Relaxed crystal structures

YNi (Pm-3m), relaxed in PBE:
{"group": "Pm-3m", "cell": {"a": 3.388}, "sites": [["Ni", "1a", 0, 0, 0], ["Y", "1b", 0.5, 0.5, 0.5]]}

CaIr (Pm-3m), relaxed in PBE:
{"group": "Pm-3m", "cell": {"a": 3.411}, "sites": [["Ir", "1a", 0, 0, 0], ["Ca", "1b", 0.5, 0.5, 0.5]]}
